Relaxed structures: P-3m1 HfS2(0001) on Fm-3m Cs2PtCl6(111)

4 cells of HfS2(0001) on 1 of Cs2PtCl6(111), with [1-210] along [10-1]; the film is strained by −1.1% and −1.1% in the plane and +0.8% along its normal. The learned potential PET-MAD placed the film on the substrate, for up to three pairs of terminations. DFT then relaxed up to 6 Å on each side of the interface, with the rest of the substrate held and the rest of the film rigid, and the same atoms of each slab alone.

The interface (24 Cl, 8 Cs, 16 Hf, 4 Pt and 32 S atoms), relaxed in r2SCAN+rVV10:
84
Lattice="7.1792 0 0 -3.5896 6.2174 0 0 0 57.6" pbc="T T F"
Cl 1.66 0.959 6.748
Cs 0.005 4.144 6.689
Cl 3.59 4.309 6.749
Cl 5.527 0.957 6.752
Pt 0.004 0.002 8.097
Cl 0.001 1.907 9.457
Cl -1.935 5.267 9.459
Cl 1.942 5.265 9.456
Cs 3.595 2.077 9.602
Cs 0 0 12.536
Cl 3.59 0.163 12.651
Cl 1.936 3.027 12.651
Cl 5.243 3.027 12.651
Pt 3.59 2.072 14.001
Cl 1.936 1.118 15.352
Cl 5.243 1.118 15.352
Cl 3.59 3.982 15.352
Cs 0 4.145 15.467
Cs 3.59 2.072 18.398
Cl 0 2.235 18.513
Cl -1.654 5.1 18.513
Cl 1.654 5.1 18.513
Pt 0 4.145 19.863
Cl -1.654 3.19 21.214
Cl 1.654 3.19 21.214
Cl 0 6.054 21.214
Cs 0 0 21.329
Cs -0.026 4.149 24.267
Cl 1.615 0.958 24.408
Cl 5.492 0.96 24.398
Cl 3.554 4.319 24.409
Pt 7.137 0.009 25.769
Cl -0.045 1.93 27.1
Cs 3.539 2.086 27.14
Cl -1.972 5.273 27.109
Cl 1.882 5.271 27.103
S 1.731 1.071 30.245
S 5.329 1.068 30.245
S -0.059 4.182 30.238
S 3.53 4.186 30.244
Hf 3.529 0.03 31.698
Hf 7.119 0.03 31.702
Hf 1.734 3.141 31.696
Hf 5.325 3.141 31.699
S -0.059 2.108 33.148
S 3.528 2.111 33.15
S 1.736 5.22 33.148
S -1.857 5.221 33.15
S 1.718 1.093 36.149
S 5.307 1.093 36.149
S -0.077 4.202 36.149
S 3.512 4.202 36.149
Hf 3.513 0.057 37.604
Hf 7.102 0.057 37.604
Hf 1.718 3.166 37.604
Hf 5.308 3.166 37.604
S -0.077 2.13 39.059
S 3.512 2.13 39.059
S -1.872 5.238 39.059
S 1.718 5.238 39.059
S 1.718 1.093 42.082
S 5.307 1.093 42.082
S -0.077 4.202 42.082
S 3.512 4.202 42.082
Hf 3.513 0.057 43.537
Hf 7.102 0.057 43.537
Hf 1.718 3.166 43.537
Hf 5.308 3.166 43.537
S -0.077 2.13 44.992
S 3.512 2.13 44.992
S -1.872 5.238 44.992
S 1.718 5.238 44.992
S 1.722 1.087 48.003
S 5.312 1.087 48.003
S -0.073 4.196 48.003
S 3.517 4.196 48.003
Hf 3.522 0.046 49.456
Hf 7.112 0.046 49.456
Hf 1.727 3.155 49.456
Hf 5.317 3.155 49.456
S -0.071 2.124 50.911
S 3.518 2.124 50.911
S -1.866 5.233 50.911
S 1.724 5.233 50.911

The strained slab of P-3m1 HfS2(0001) alone (16 Hf and 32 S atoms), relaxed in r2SCAN+rVV10:
48
Lattice="7.1792 0 0 -3.5896 6.2174 0 0 0 34.56" pbc="T T F"
S 1.715 1.086 6.956
S 5.305 1.086 6.956
S -0.079 4.195 6.956
S 3.51 4.195 6.956
Hf 3.511 0.05 8.412
Hf 7.1 0.05 8.412
Hf 1.716 3.159 8.412
Hf 5.306 3.159 8.412
S -0.078 2.126 9.864
S 3.511 2.126 9.864
S -1.873 5.234 9.864
S 1.716 5.234 9.864
S 1.718 1.093 12.841
S 5.307 1.093 12.841
S -0.077 4.202 12.841
S 3.512 4.202 12.841
Hf 3.513 0.057 14.296
Hf 7.102 0.057 14.296
Hf 1.718 3.166 14.296
Hf 5.308 3.166 14.296
S -0.077 2.13 15.751
S 3.512 2.13 15.751
S -1.872 5.238 15.751
S 1.718 5.238 15.751
S 1.718 1.093 18.774
S 5.307 1.093 18.774
S -0.077 4.202 18.774
S 3.512 4.202 18.774
Hf 3.513 0.057 20.23
Hf 7.102 0.057 20.23
Hf 1.718 3.166 20.23
Hf 5.308 3.166 20.23
S -0.077 2.13 21.684
S 3.512 2.13 21.684
S -1.872 5.238 21.684
S 1.718 5.238 21.684
S 1.722 1.087 24.695
S 5.312 1.087 24.695
S -0.073 4.196 24.695
S 3.517 4.196 24.695
Hf 3.522 0.046 26.148
Hf 7.112 0.046 26.148
Hf 1.727 3.155 26.148
Hf 5.317 3.155 26.148
S -0.071 2.124 27.604
S 3.518 2.124 27.604
S -1.866 5.233 27.604
S 1.724 5.233 27.604
